Relaxed structures from a DFT study of N on an inner site of S in free-standing monolayer TiS3

They can include metastable forms and reference structures, such as a clean host or a free molecule. Learned potentials proposed many of the starting structures, and made any amorphous part.

A slab (NS143Ti48, charge +1), relaxed in HSE06:
192
Lattice="20.373 0 0 0 20.0266 0 0 0 22" pbc="T T F"
S 4.155 3.471 7.946
S 4.131 1.523 7.961
S 6.827 1.519 8.229
S 6.802 3.486 8.208
S 0.037 1.451 8.342
S 3.384 8.467 8.329
S 6.784 8.498 8.346
S 3.39 11.481 8.348
S 6.786 11.49 8.341
S 10.181 11.491 8.344
S 13.573 11.489 8.348
S 20.365 11.488 8.343
S 3.387 13.506 8.33
S 6.784 13.514 8.338
S 10.181 13.515 8.343
S 13.576 13.513 8.345
S 16.97 13.506 8.34
S 20.363 13.512 8.341
S 3.415 16.508 8.295
S 6.801 16.51 8.327
S 10.185 16.499 8.348
S 13.562 16.495 8.341
S 16.943 16.47 8.322
S 20.364 16.479 8.296
S 3.375 18.532 8.335
S 10.182 18.523 8.346
S 13.568 18.519 8.345
S 16.953 18.495 8.309
S 20.352 18.503 8.307
S 10.152 1.487 8.401
S 13.559 1.483 8.364
S 16.954 1.474 8.375
S 10.149 3.505 8.397
S 13.581 3.509 8.362
S 17.026 3.496 8.42
S 3.36 6.444 8.409
S 6.783 6.475 8.373
S 10.185 6.49 8.359
S 13.579 6.487 8.368
S 16.97 6.484 8.374
S 20.358 6.492 8.369
S 10.187 8.513 8.359
S 13.583 8.511 8.361
S 16.976 8.509 8.366
S 20.361 8.517 8.373
S 16.967 11.483 8.352
S 6.79 18.533 8.35
S 0.01 3.47 8.503
Ti 15.296 2.49 9.842
Ti 5.083 7.497 9.843
Ti 8.49 7.507 9.841
Ti 11.887 7.506 9.847
Ti 1.69 12.505 9.823
Ti 5.086 12.505 9.822
Ti 8.483 12.505 9.826
Ti 11.878 12.504 9.831
Ti 15.272 12.503 9.832
Ti 18.666 12.504 9.829
Ti 1.683 17.487 9.786
Ti 5.087 17.509 9.812
Ti 8.49 17.507 9.83
Ti 11.882 17.507 9.835
Ti 15.268 17.497 9.821
Ti 18.652 17.479 9.788
Ti 5.125 2.496 9.939
Ti 11.938 2.498 9.869
Ti 1.677 7.51 9.853
Ti 15.278 7.504 9.852
Ti 18.662 7.509 9.858
Ti 18.699 2.377 9.953
Ti 8.627 2.495 9.999
Ti 1.213 2.387 10.285
S 1.757 19.993 10.647
S 5.118 0.011 10.714
S 8.496 0.003 10.745
S 5.099 4.982 10.742
S 1.692 10.009 10.734
S 5.085 9.997 10.726
S 8.483 9.997 10.729
S 11.879 10.001 10.736
S 15.273 10.006 10.74
S 18.667 10.015 10.743
S 1.693 15.014 10.703
S 5.089 15.017 10.709
S 8.483 15.013 10.721
S 11.876 15.008 10.727
S 15.267 15.004 10.723
S 18.665 15.006 10.711
S 18.607 19.944 10.661
S 11.883 20.018 10.745
S 15.262 20.008 10.725
S 1.66 4.98 10.772
S 8.494 4.984 10.751
S 11.888 4.995 10.752
S 15.286 4.999 10.751
S 18.694 5.029 10.781
N 20.19 2.194 11.299
S 20.364 17.525 11.534
S 3.372 2.501 11.555
S 6.833 2.497 11.619
S 13.584 2.493 11.622
S 16.948 2.481 11.625
S 3.389 7.496 11.601
S 6.787 7.491 11.597
S 10.182 7.497 11.603
S 13.578 7.502 11.609
S 16.969 7.515 11.617
S 20.367 7.554 11.624
S 3.39 12.514 11.581
S 6.783 12.507 11.581
S 10.177 12.505 11.586
S 13.573 12.506 11.591
S 16.971 12.512 11.59
S 20.369 12.519 11.587
S 3.388 17.521 11.558
S 6.784 17.522 11.579
S 10.181 17.514 11.594
S 13.577 17.507 11.59
S 16.968 17.496 11.572
S 10.245 2.493 11.671
Ti 20.345 0.078 12.312
Ti 3.39 0.011 12.461
Ti 3.389 5.01 12.502
Ti 6.795 5 12.512
Ti 10.2 5.013 12.521
Ti 13.592 5.005 12.511
Ti 16.976 5.03 12.513
Ti 20.363 5.173 12.501
Ti 3.39 10.02 12.488
Ti 6.784 10.008 12.485
Ti 10.18 10.008 12.491
Ti 13.576 10.012 12.498
Ti 16.969 10.024 12.501
Ti 20.366 10.041 12.502
Ti 3.387 15.025 12.466
Ti 6.782 15.012 12.474
Ti 10.18 15.004 12.484
Ti 13.576 15.004 12.486
Ti 16.97 15.014 12.477
Ti 20.366 15.029 12.464
Ti 6.789 20.008 12.5
Ti 10.198 19.989 12.515
Ti 13.592 19.996 12.5
Ti 16.967 20.007 12.477
S 18.694 1.046 13.871
S 1.672 1.077 13.855
S 1.64 4.018 13.941
S 18.729 4.012 13.92
S 18.669 16.047 13.947
S 1.693 16.058 13.937
S 18.728 19.05 13.895
S 1.634 19.082 13.875
S 5.088 1.007 13.964
S 8.492 0.985 13.992
S 11.89 0.976 13.998
S 15.282 0.985 13.984
S 5.067 3.991 13.987
S 8.488 3.995 14.005
S 11.895 4.001 14.01
S 15.306 4.003 14.005
S 1.742 6.04 14.025
S 5.109 6.015 13.978
S 8.492 6.019 13.99
S 11.887 6.025 13.992
S 15.261 6.027 13.993
S 1.689 9.023 13.981
S 5.081 9.004 13.974
S 8.477 8.999 13.975
S 11.875 9.001 13.983
S 15.277 9.009 13.988
S 18.674 9.019 13.979
S 1.705 11.046 13.977
S 5.094 11.027 13.968
S 8.481 11.022 13.969
S 11.871 11.024 13.976
S 15.265 11.033 13.982
S 18.664 11.042 13.991
S 1.689 14.034 13.96
S 5.078 14.009 13.954
S 8.473 13.996 13.963
S 11.875 13.991 13.97
S 15.279 13.998 13.968
S 18.678 14.023 13.962
S 5.088 16.032 13.954
S 8.479 16.019 13.964
S 11.874 16.014 13.971
S 15.271 16.022 13.967
S 5.06 19.009 13.957
S 8.476 18.988 13.987
S 11.892 18.978 13.989
S 15.296 18.986 13.975
S 18.643 6.034 14.054

A slab (NS143Ti48, charge +1), relaxed in HSE06:
192
Lattice="20.373 0 0 0 20.0266 0 0 0 22" pbc="T T F"
S 4.204 1.486 7.92
S 6.482 1.46 7.931
S 3.794 3.397 8.162
S 16.962 6.52 8.337
S 20.366 6.516 8.337
S 3.419 8.509 8.328
S 20.37 8.539 8.33
S 10.075 1.492 8.421
S 13.575 1.478 8.377
S 17.043 1.494 8.442
S 6.864 3.368 8.395
S 13.59 3.505 8.4
S 16.963 3.516 8.409
S 0.01 3.551 8.371
S 3.388 6.486 8.361
S 6.786 6.472 8.369
S 10.181 6.492 8.37
S 13.572 6.496 8.373
S 6.808 8.497 8.357
S 10.191 8.516 8.378
S 13.568 8.52 8.368
S 16.951 8.545 8.351
S 3.39 11.504 8.36
S 6.788 11.496 8.364
S 10.186 11.5 8.365
S 13.581 11.502 8.371
S 16.975 11.51 8.366
S 20.368 11.505 8.366
S 3.395 13.528 8.369
S 6.792 13.52 8.362
S 10.186 13.524 8.368
S 13.579 13.526 8.371
S 16.974 13.533 8.377
S 20.37 13.528 8.372
S 3.383 16.53 8.368
S 6.779 16.51 8.371
S 10.189 16.505 8.375
S 13.589 16.505 8.382
S 16.983 16.508 8.391
S 20.366 16.503 8.395
S 6.795 18.534 8.389
S 10.198 18.528 8.378
S 13.589 18.529 8.389
S 16.978 18.533 8.398
S 20.363 18.528 8.399
S 3.37 18.555 8.418
S 0.049 1.532 8.517
S 10.216 3.508 8.462
Ti 1.694 7.53 9.817
Ti 5.093 7.502 9.839
Ti 15.275 7.519 9.848
Ti 18.66 7.536 9.818
Ti 5.091 12.508 9.847
Ti 8.487 12.509 9.848
Ti 11.955 2.481 9.891
Ti 15.31 2.492 9.867
Ti 8.49 7.504 9.854
Ti 11.886 7.509 9.863
Ti 1.695 12.509 9.85
Ti 11.883 12.512 9.854
Ti 15.278 12.514 9.857
Ti 18.672 12.512 9.855
Ti 1.682 17.505 9.88
Ti 5.086 17.514 9.866
Ti 8.495 17.508 9.857
Ti 11.893 17.511 9.866
Ti 15.285 17.512 9.875
Ti 18.668 17.508 9.883
Ti 5.094 2.463 9.981
Ti 18.722 2.608 9.984
Ti 8.672 2.501 10.073
Ti 1.241 2.619 10.3
S 1.762 5.034 10.689
S 18.617 5.073 10.693
S 1.698 10.003 10.733
S 5.095 9.998 10.736
S 8.487 10.001 10.746
S 15.273 10.014 10.749
S 18.671 10.011 10.739
S 8.488 15.02 10.749
S 1.67 0.008 10.798
S 5.095 0.003 10.77
S 8.477 0.022 10.754
S 11.892 -0.001 10.77
S 5.111 4.964 10.751
S 8.494 4.987 10.779
S 11.892 5.005 10.778
S 15.271 5.011 10.754
S 11.881 10.009 10.753
S 1.695 15.005 10.761
S 5.09 15.017 10.75
S 11.884 15.018 10.757
S 15.278 15.012 10.763
S 18.673 15.001 10.768
S 15.293 20.018 10.773
S 18.702 19.99 10.806
N 20.211 2.791 11.318
S 3.367 2.484 11.623
S 13.592 2.501 11.648
S -0.002 7.494 11.565
S 3.396 7.497 11.59
S 6.787 7.487 11.607
S 10.184 7.504 11.62
S 13.584 7.513 11.617
S 16.975 7.522 11.6
S 0.001 12.497 11.614
S 3.396 12.502 11.607
S 6.789 12.509 11.605
S 10.181 12.513 11.609
S 13.578 12.513 11.614
S 16.976 12.506 11.616
S -0.001 17.461 11.649
S 3.394 17.516 11.627
S 6.793 17.526 11.617
S 10.184 17.527 11.619
S 13.582 17.517 11.629
S 16.974 17.503 11.641
S 6.825 2.474 11.658
S 10.279 2.516 11.722
S 16.957 2.509 11.652
Ti 20.353 4.917 12.346
Ti 3.394 4.98 12.506
Ti 6.788 5.002 12.535
Ti 10.208 5.039 12.55
Ti 13.602 5.029 12.53
Ti 16.976 5.012 12.506
Ti -0.001 9.988 12.494
Ti 3.394 9.992 12.494
Ti 6.787 10.005 12.5
Ti 10.184 10.015 12.51
Ti 13.581 10.016 12.512
Ti 16.976 10.004 12.504
Ti -0.002 14.974 12.529
Ti 3.395 14.995 12.513
Ti 6.789 15.009 12.507
Ti 10.184 15.011 12.512
Ti 13.58 15.008 12.52
Ti 16.974 14.993 12.525
Ti 20.369 19.842 12.524
Ti 3.39 20 12.539
Ti 6.793 20.018 12.542
Ti 10.2 20.012 12.532
Ti 13.598 20.014 12.531
Ti 16.982 19.989 12.537
S 18.734 0.979 13.942
S 1.673 3.92 13.899
S 18.698 3.945 13.902
S 1.637 5.942 13.916
S 18.733 5.968 13.927
S 1.642 0.966 13.972
S 5.07 0.993 14.02
S 8.493 0.994 14.025
S 11.892 0.989 14.025
S 15.307 0.989 14.027
S 5.095 3.987 14.015
S 8.503 4.008 14.023
S 11.903 4.029 14.036
S 15.291 4.009 14.012
S 5.066 6.012 13.991
S 8.476 6.031 14.018
S 15.305 6.034 14.006
S 11.899 6.053 14.017
S 1.699 8.961 13.967
S 5.095 8.987 13.983
S 8.486 8.999 13.988
S 11.879 9.008 13.998
S 15.275 8.998 13.993
S 18.673 8.972 13.976
S 1.695 10.985 13.989
S 5.084 11.011 13.98
S 8.478 11.022 13.989
S 11.88 11.031 13.993
S 15.285 11.021 13.994
S 18.683 10.996 13.99
S 1.71 13.969 14.003
S 5.102 13.989 13.992
S 8.487 13.995 13.989
S 11.875 13.996 13.997
S 15.268 13.986 14.005
S 18.668 13.975 14.018
S 1.694 15.992 14.007
S 5.087 16.012 13.997
S 8.482 16.018 13.998
S 11.879 16.019 14.003
S 15.281 16.01 14.011
S 18.678 15.999 14.004
S 5.114 18.994 14.011
S 8.501 18.997 14.002
S 11.886 18.992 14.004
S 15.263 18.991 14.015
S 1.74 18.97 14.056
S 18.646 18.984 14.08

A slab (NS143Ti48, net moment 1 μB), relaxed in HSE06:
192
Lattice="20.373 0 0 0 20.0266 0 0 0 22" pbc="T T F"
S 6.066 2.86 7.372
S 4.353 3.503 8.318
S 10.218 3.495 8.849
S 6.802 8.435 8.826
S -0.002 8.524 8.838
S 10.253 1.47 8.936
S 13.617 1.49 8.92
S 0.097 3.522 8.879
S 13.62 3.514 8.908
S 17.009 3.513 8.934
S 6.79 6.407 8.92
S 3.381 6.495 8.858
S 10.185 6.467 8.897
S 13.572 6.49 8.889
S 16.957 6.515 8.859
S 20.354 6.499 8.869
S 3.406 8.52 8.857
S 10.183 8.492 8.887
S 13.566 8.516 8.889
S 16.948 8.541 8.87
S 3.391 11.521 8.859
S 6.79 11.497 8.88
S 10.187 11.498 8.883
S 13.582 11.505 8.886
S 16.975 11.511 8.883
S 20.368 11.504 8.885
S 3.394 13.547 8.889
S 6.793 13.525 8.869
S 10.188 13.524 8.88
S 13.579 13.53 8.892
S 16.971 13.536 8.896
S 20.367 13.529 8.881
S 0.002 16.512 8.932
S 10.182 16.517 8.919
S 13.587 16.515 8.91
S 16.988 16.515 8.92
S 3.388 16.578 8.888
S 6.784 16.573 8.894
S 0.002 18.537 8.923
S 10.192 18.542 8.9
S 13.59 18.54 8.921
S 16.985 18.541 8.928
S 3.385 18.606 8.948
S 6.785 18.606 8.921
S 17.033 1.492 8.997
S 3.408 1.824 8.965
S 6.796 1.827 9.014
S 20.343 1.515 9.081
Ti 1.691 7.524 10.339
Ti 5.093 7.499 10.344
Ti 18.656 7.535 10.339
Ti 11.912 2.514 10.397
Ti 15.301 2.507 10.399
Ti 8.489 7.475 10.371
Ti 11.881 7.496 10.38
Ti 15.27 7.513 10.37
Ti 1.697 12.515 10.363
Ti 5.094 12.516 10.356
Ti 8.487 12.512 10.363
Ti 11.881 12.511 10.373
Ti 15.276 12.514 10.377
Ti 18.671 12.514 10.373
Ti 1.699 17.527 10.407
Ti 11.886 17.524 10.398
Ti 15.283 17.519 10.404
Ti 18.675 17.514 10.415
Ti 5.094 17.559 10.388
Ti 8.485 17.55 10.39
Ti 8.666 2.503 10.509
Ti 18.732 2.631 10.529
Ti 5.003 2.573 10.61
Ti 1.263 2.591 10.833
S 1.78 5.018 11.213
S 18.62 5.084 11.217
S 1.696 10.003 11.243
S 5.096 9.996 11.237
S 5.074 0.032 11.329
S 5.108 4.965 11.255
S 8.475 4.988 11.271
S 11.887 5.004 11.285
S 15.275 5.018 11.278
S 8.483 9.995 11.25
S 11.879 10.005 11.265
S 15.271 10.013 11.266
S 18.67 10.012 11.255
S 1.7 15.008 11.276
S 5.093 15.024 11.261
S 8.484 15.02 11.266
S 11.884 15.012 11.277
S 15.279 15.008 11.285
S 18.675 14.999 11.289
S 8.488 20.016 11.307
S 11.9 20.011 11.307
S 15.3 20.011 11.309
S 1.677 0.008 11.362
S 18.715 19.978 11.353
N 20.221 2.82 11.851
S -0.001 7.497 12.082
S 3.398 7.494 12.102
S 6.778 7.488 12.117
S 10.179 7.499 12.133
S 13.58 7.511 12.134
S 16.974 7.524 12.12
S 0.003 12.498 12.126
S 3.398 12.5 12.114
S 6.787 12.507 12.115
S 10.178 12.507 12.123
S 13.576 12.508 12.132
S 16.976 12.504 12.133
S 6.785 17.53 12.15
S 6.8 2.489 12.204
S 10.318 2.473 12.233
S 13.621 2.499 12.163
S 16.974 2.511 12.183
S 0.006 17.455 12.177
S 3.399 17.518 12.159
S 10.186 17.515 12.151
S 13.586 17.508 12.157
S 16.978 17.496 12.168
S 3.318 2.486 12.268
Ti 20.354 4.896 12.858
Ti 10.205 5.002 13.039
Ti 13.595 5.011 13.042
Ti 16.973 5.004 13.031
Ti 0 9.987 13.005
Ti 3.397 9.989 12.997
Ti 6.786 9.998 13.002
Ti 10.179 10.004 13.014
Ti 13.576 10.009 13.024
Ti 16.974 10.001 13.019
Ti 0.003 14.972 13.044
Ti 3.402 14.994 13.024
Ti 6.789 15.009 13.019
Ti 10.181 15.01 13.026
Ti 13.577 15.004 13.038
Ti 16.974 14.991 13.043
Ti 3.391 4.969 13.053
Ti 6.802 4.983 13.053
Ti 20.371 19.825 13.076
Ti 3.4 19.988 13.112
Ti 6.804 20.018 13.076
Ti 10.212 20.012 13.072
Ti 13.596 20.013 13.06
Ti 16.981 19.982 13.068
S 18.698 3.943 14.432
S 1.628 5.96 14.422
S 18.74 5.967 14.441
S 1.632 0.942 14.543
S 18.732 0.971 14.478
S 1.675 3.937 14.462
S 5.104 3.988 14.542
S 8.497 3.986 14.519
S 11.886 4.009 14.536
S 15.281 4.001 14.531
S 5.074 6.014 14.513
S 8.491 6.012 14.528
S 11.897 6.034 14.524
S 15.304 6.027 14.527
S 1.703 8.964 14.481
S 5.093 8.983 14.489
S 8.479 8.988 14.493
S 11.872 8.997 14.508
S 15.271 8.992 14.506
S 18.674 8.971 14.492
S 1.7 10.989 14.492
S 5.084 11.007 14.485
S 8.475 11.012 14.497
S 11.874 11.021 14.505
S 15.281 11.016 14.51
S 18.685 10.996 14.503
S 1.716 13.962 14.516
S 5.103 13.978 14.5
S 8.485 13.991 14.506
S 11.874 13.987 14.513
S 15.269 13.979 14.523
S 18.671 13.972 14.537
S 1.699 15.985 14.523
S 5.087 16.002 14.52
S 8.479 16.015 14.513
S 11.876 16.011 14.525
S 15.282 16.004 14.533
S 18.683 15.996 14.519
S 11.901 18.981 14.543
S 15.267 18.985 14.547
S 5.079 0.972 14.597
S 8.501 0.994 14.558
S 11.913 0.979 14.571
S 15.318 0.984 14.56
S 1.741 18.945 14.616
S 5.131 18.974 14.556
S 8.507 18.995 14.551
S 18.642 18.976 14.628

A slab (NS143Ti48, net moment 1 μB), relaxed in HSE06:
192
Lattice="20.373 0 0 0 20.0266 0 0 0 22" pbc="T T F"
S 3.692 3.488 8.006
S 3.62 1.526 8.074
S 3.416 16.486 8.245
S 20.365 16.477 8.234
S 16.964 18.499 8.248
S 20.363 18.502 8.25
S 0.023 1.449 8.261
S 6.844 1.493 8.258
S 10.204 1.484 8.294
S 13.58 1.483 8.296
S 16.967 1.475 8.315
S 6.872 3.509 8.263
S 10.221 3.508 8.292
S 13.615 3.508 8.287
S 3.362 6.468 8.327
S 6.774 6.486 8.287
S 10.181 6.486 8.291
S 13.578 6.484 8.302
S 16.971 6.482 8.311
S 20.359 6.492 8.308
S 3.387 8.492 8.278
S 6.788 8.511 8.291
S 10.189 8.511 8.292
S 13.588 8.509 8.296
S 16.98 8.508 8.305
S 20.363 8.517 8.307
S 3.392 11.482 8.289
S 6.788 11.49 8.282
S 10.183 11.49 8.285
S 13.576 11.488 8.288
S 16.97 11.483 8.292
S 20.367 11.487 8.285
S 3.39 13.507 8.274
S 6.787 13.515 8.281
S 10.184 13.515 8.283
S 13.579 13.513 8.284
S 16.974 13.507 8.28
S 20.368 13.512 8.283
S 6.803 16.501 8.27
S 10.188 16.501 8.282
S 13.568 16.496 8.28
S 16.947 16.473 8.263
S 3.386 18.51 8.254
S 6.79 18.526 8.27
S 10.186 18.526 8.279
S 13.576 18.522 8.278
S 0.031 3.465 8.43
S 17.057 3.496 8.359
Ti 5.118 2.503 9.738
Ti 1.694 17.482 9.725
Ti 5.093 17.51 9.748
Ti 18.66 17.483 9.731
Ti 8.524 2.494 9.787
Ti 11.909 2.498 9.782
Ti 15.299 2.492 9.773
Ti 1.683 7.513 9.789
Ti 5.085 7.497 9.776
Ti 8.486 7.498 9.774
Ti 11.884 7.499 9.781
Ti 15.278 7.5 9.79
Ti 18.666 7.507 9.797
Ti 1.694 12.505 9.767
Ti 5.09 12.504 9.767
Ti 8.485 12.505 9.769
Ti 11.88 12.504 9.772
Ti 15.274 12.503 9.773
Ti 18.67 12.504 9.772
Ti 8.49 17.515 9.763
Ti 11.883 17.513 9.77
Ti 15.272 17.504 9.761
Ti 18.728 2.377 9.899
Ti 1.259 2.379 10.195
S 5.105 -0.002 10.632
S 1.696 15.008 10.645
S 18.619 19.944 10.603
S 1.757 19.975 10.589
S 1.66 4.991 10.706
S 5.085 4.994 10.656
S 8.497 4.996 10.669
S 11.893 4.998 10.678
S 15.292 5.002 10.685
S 18.702 5.033 10.72
S 1.693 10.014 10.675
S 5.087 10.003 10.667
S 8.485 10 10.667
S 11.881 10.002 10.672
S 15.275 10.006 10.677
S 18.67 10.017 10.682
S 5.093 15.01 10.651
S 8.487 15.009 10.659
S 11.88 15.007 10.663
S 15.271 15.004 10.661
S 18.669 15.005 10.652
S 8.5 20.017 10.661
S 11.89 20.015 10.67
S 15.272 20.006 10.661
N 20.228 2.191 11.219
S 3.386 2.5 11.485
S 6.798 2.494 11.512
S 10.205 2.493 11.54
S 13.593 2.494 11.54
S 3.39 7.504 11.535
S 6.787 7.496 11.528
S 10.182 7.499 11.533
S 13.578 7.502 11.542
S 3.392 12.513 11.523
S 6.787 12.506 11.524
S 10.181 12.505 11.527
S 13.576 12.506 11.529
S 16.973 12.512 11.53
S 20.371 12.519 11.528
S -0.002 17.518 11.473
S 3.392 17.511 11.495
S 6.786 17.516 11.511
S 10.184 17.511 11.524
S 13.58 17.507 11.524
S 16.974 17.496 11.51
S 16.964 2.484 11.557
S 16.972 7.516 11.553
S 20.371 7.558 11.56
Ti 20.359 0.088 12.248
Ti 3.402 0.019 12.391
Ti 3.398 5 12.426
Ti 6.793 4.987 12.414
Ti 10.192 4.99 12.431
Ti 13.587 4.993 12.437
Ti 16.978 5.026 12.445
Ti 0 5.173 12.434
Ti 3.394 10.017 12.426
Ti 6.787 10.004 12.422
Ti 10.182 10.002 12.425
Ti 13.576 10.007 12.431
Ti 16.97 10.021 12.436
Ti 20.369 10.039 12.44
Ti 3.393 15.026 12.404
Ti 6.787 15.014 12.411
Ti 10.182 15.008 12.418
Ti 13.578 15.008 12.42
Ti 16.973 15.018 12.414
Ti 20.37 15.031 12.404
Ti 6.788 20.017 12.404
Ti 10.191 20.009 12.424
Ti 13.588 20.008 12.426
Ti 16.972 20.016 12.413
S 18.697 1.05 13.816
S 1.684 1.082 13.79
S 18.734 4.008 13.848
S 1.641 19.086 13.814
S 18.735 19.053 13.826
S 5.099 1.011 13.888
S 8.488 1 13.897
S 11.886 0.994 13.911
S 15.281 0.993 13.914
S 1.644 4.013 13.868
S 5.071 3.984 13.906
S 8.48 3.979 13.911
S 11.892 3.983 13.925
S 15.31 3.998 13.937
S 5.118 6.009 13.897
S 8.49 6.003 13.904
S 11.879 6.008 13.916
S 15.257 6.023 13.923
S 1.69 9.019 13.92
S 5.084 8.999 13.912
S 8.48 8.991 13.911
S 11.878 8.993 13.916
S 15.279 9.005 13.925
S 18.675 9.014 13.915
S 1.707 11.044 13.917
S 5.098 11.024 13.908
S 8.485 11.016 13.908
S 11.874 11.018 13.913
S 15.265 11.03 13.917
S 18.665 11.039 13.931
S 1.693 14.035 13.902
S 5.083 14.009 13.895
S 8.479 14 13.903
S 11.88 13.997 13.907
S 15.282 14.002 13.905
S 18.68 14.023 13.9
S 5.092 16.034 13.894
S 8.484 16.025 13.9
S 11.878 16.022 13.905
S 15.273 16.027 13.903
S 18.671 16.049 13.888
S 1.697 16.06 13.877
S 5.07 19.011 13.879
S 8.476 19.002 13.902
S 11.888 18.996 13.913
S 15.299 18.994 13.908
S 1.75 6.036 13.96
S 18.644 6.029 13.994

A slab (NS143Ti48, charge -1), relaxed in HSE06:
192
Lattice="20.373 0 0 0 20.0266 0 0 0 22" pbc="T T F"
S 3.892 3.534 7.93
S 20.258 1.427 8.286
S 6.744 1.53 8.278
S 10.158 1.486 8.342
S 16.858 1.47 8.303
S 6.996 3.533 8.327
S 13.67 3.492 8.331
S 6.769 6.483 8.335
S 10.175 6.481 8.348
S 3.396 11.487 8.34
S 6.791 11.496 8.337
S 10.184 11.49 8.346
S 16.97 11.479 8.35
S 20.369 11.481 8.346
S -0.001 13.506 8.339
S 3.395 13.513 8.337
S 6.792 13.522 8.345
S 10.189 13.516 8.344
S 13.584 13.509 8.343
S 16.978 13.505 8.342
S 3.413 16.512 8.303
S 6.792 16.524 8.322
S 10.18 16.506 8.341
S 13.562 16.494 8.343
S 16.94 16.476 8.316
S 20.362 16.474 8.292
S 0.011 18.501 8.31
S 3.408 18.545 8.302
S 10.204 18.532 8.338
S 13.594 18.52 8.335
S 16.985 18.503 8.318
S 6.813 18.551 8.334
S 13.523 1.473 8.355
S 3.178 1.696 8.429
S 10.285 3.505 8.354
S 3.359 6.446 8.362
S 13.572 6.472 8.364
S 16.966 6.468 8.366
S 20.348 6.471 8.369
S 0.002 8.498 8.36
S 3.39 8.486 8.355
S 6.789 8.51 8.354
S 10.195 8.507 8.351
S 13.597 8.498 8.353
S 16.991 8.496 8.367
S 13.575 11.483 8.351
S 0.1 3.428 8.477
S 17.139 3.469 8.455
Ti 5.07 2.565 9.724
Ti 8.504 2.487 9.843
Ti 11.909 2.493 9.843
Ti 15.318 2.476 9.825
Ti 1.695 7.491 9.841
Ti 5.078 7.48 9.829
Ti 8.482 7.492 9.832
Ti 11.885 7.492 9.841
Ti 15.283 7.487 9.849
Ti 1.7 12.503 9.826
Ti 5.092 12.507 9.827
Ti 8.486 12.507 9.831
Ti 11.882 12.503 9.835
Ti 15.277 12.499 9.835
Ti 18.674 12.5 9.832
Ti 1.707 17.487 9.781
Ti 5.091 17.539 9.804
Ti 8.488 17.526 9.822
Ti 11.885 17.516 9.83
Ti 15.279 17.503 9.823
Ti 18.669 17.474 9.791
Ti 18.674 7.497 9.858
Ti 18.812 2.332 10.008
Ti 1.351 2.343 10.19
S 5.091 0.004 10.683
S 5.083 5.012 10.716
S 8.498 5.001 10.728
S 11.899 4.998 10.736
S 15.302 4.999 10.744
S 1.697 10.015 10.731
S 5.09 10.007 10.725
S 8.487 10.002 10.726
S 11.884 10.001 10.731
S 15.278 10.004 10.736
S 18.674 10.016 10.739
S 1.701 15.004 10.702
S 5.096 15.012 10.708
S 8.488 15.01 10.717
S 11.882 15.004 10.724
S 15.274 14.998 10.721
S 18.671 14.997 10.71
S 1.744 19.939 10.664
S 18.612 19.92 10.662
S 8.493 20.015 10.716
S 11.889 20.008 10.73
S 15.274 19.996 10.723
S 1.663 4.995 10.763
S 18.717 5.044 10.789
N 20.262 2.146 11.26
S 0.002 17.5 11.533
S 3.39 2.524 11.576
S 6.784 2.497 11.553
S 10.208 2.492 11.594
S 13.598 2.491 11.595
S 16.971 2.471 11.614
S 3.392 7.508 11.595
S 6.787 7.5 11.585
S 10.184 7.499 11.59
S 13.581 7.501 11.599
S 16.974 7.515 11.612
S 0.004 7.566 11.618
S 0.002 12.517 11.585
S 3.396 12.513 11.582
S 6.79 12.508 11.583
S 10.183 12.505 11.587
S 13.578 12.503 11.59
S 16.976 12.507 11.589
S 3.396 17.508 11.557
S 6.786 17.518 11.568
S 10.184 17.51 11.582
S 13.582 17.502 11.584
S 16.976 17.485 11.571
Ti 20.357 0.104 12.298
Ti 6.774 0.001 12.45
Ti 3.4 0.026 12.451
Ti 3.402 5.006 12.489
Ti 6.793 4.986 12.468
Ti 10.194 4.985 12.485
Ti 13.595 4.985 12.491
Ti 16.989 5.025 12.502
Ti 0.012 5.192 12.494
Ti 0.003 10.04 12.494
Ti 3.397 10.017 12.479
Ti 6.787 10.002 12.477
Ti 10.183 9.998 12.481
Ti 13.579 10.002 12.488
Ti 16.975 10.018 12.491
Ti 0.002 15.029 12.459
Ti 3.396 15.028 12.459
Ti 6.786 15.018 12.466
Ti 10.182 15.011 12.475
Ti 13.58 15.007 12.478
Ti 16.977 15.014 12.472
Ti 10.182 20.013 12.477
Ti 13.586 20.007 12.482
Ti 16.973 20.02 12.476
S 1.689 1.093 13.846
S 8.479 1.009 13.942
S 18.684 1.052 13.894
S 1.644 4.024 13.933
S 18.748 4.005 13.894
S 18.675 16.045 13.948
S 1.701 16.064 13.93
S 5.068 19.014 13.936
S 1.634 19.095 13.884
S 18.74 19.054 13.877
S 5.099 1.014 13.95
S 11.877 0.996 13.964
S 15.269 0.993 13.973
S 5.076 3.988 13.966
S 8.485 3.976 13.966
S 11.902 3.979 13.983
S 15.325 3.995 13.995
S 1.758 6.048 14.027
S 5.128 6.014 13.962
S 8.496 6.002 13.96
S 11.882 6.005 13.969
S 15.256 6.02 13.979
S 1.693 9.023 13.979
S 5.085 8.998 13.969
S 8.481 8.989 13.969
S 11.881 8.989 13.975
S 15.284 9.001 13.983
S 18.681 9.008 13.966
S 1.711 11.049 13.973
S 5.101 11.025 13.967
S 8.487 11.016 13.965
S 11.876 11.016 13.97
S 15.267 11.027 13.974
S 18.667 11.034 13.993
S 1.697 14.037 13.964
S 5.087 14.01 13.952
S 8.48 14.004 13.962
S 11.88 13.997 13.967
S 15.284 13.999 13.966
S 18.684 14.018 13.958
S 5.095 16.036 13.953
S 8.485 16.03 13.955
S 11.879 16.023 13.963
S 15.275 16.025 13.961
S 8.469 19.01 13.957
S 11.885 18.997 13.971
S 15.3 18.993 13.97
S 18.643 6.025 14.07
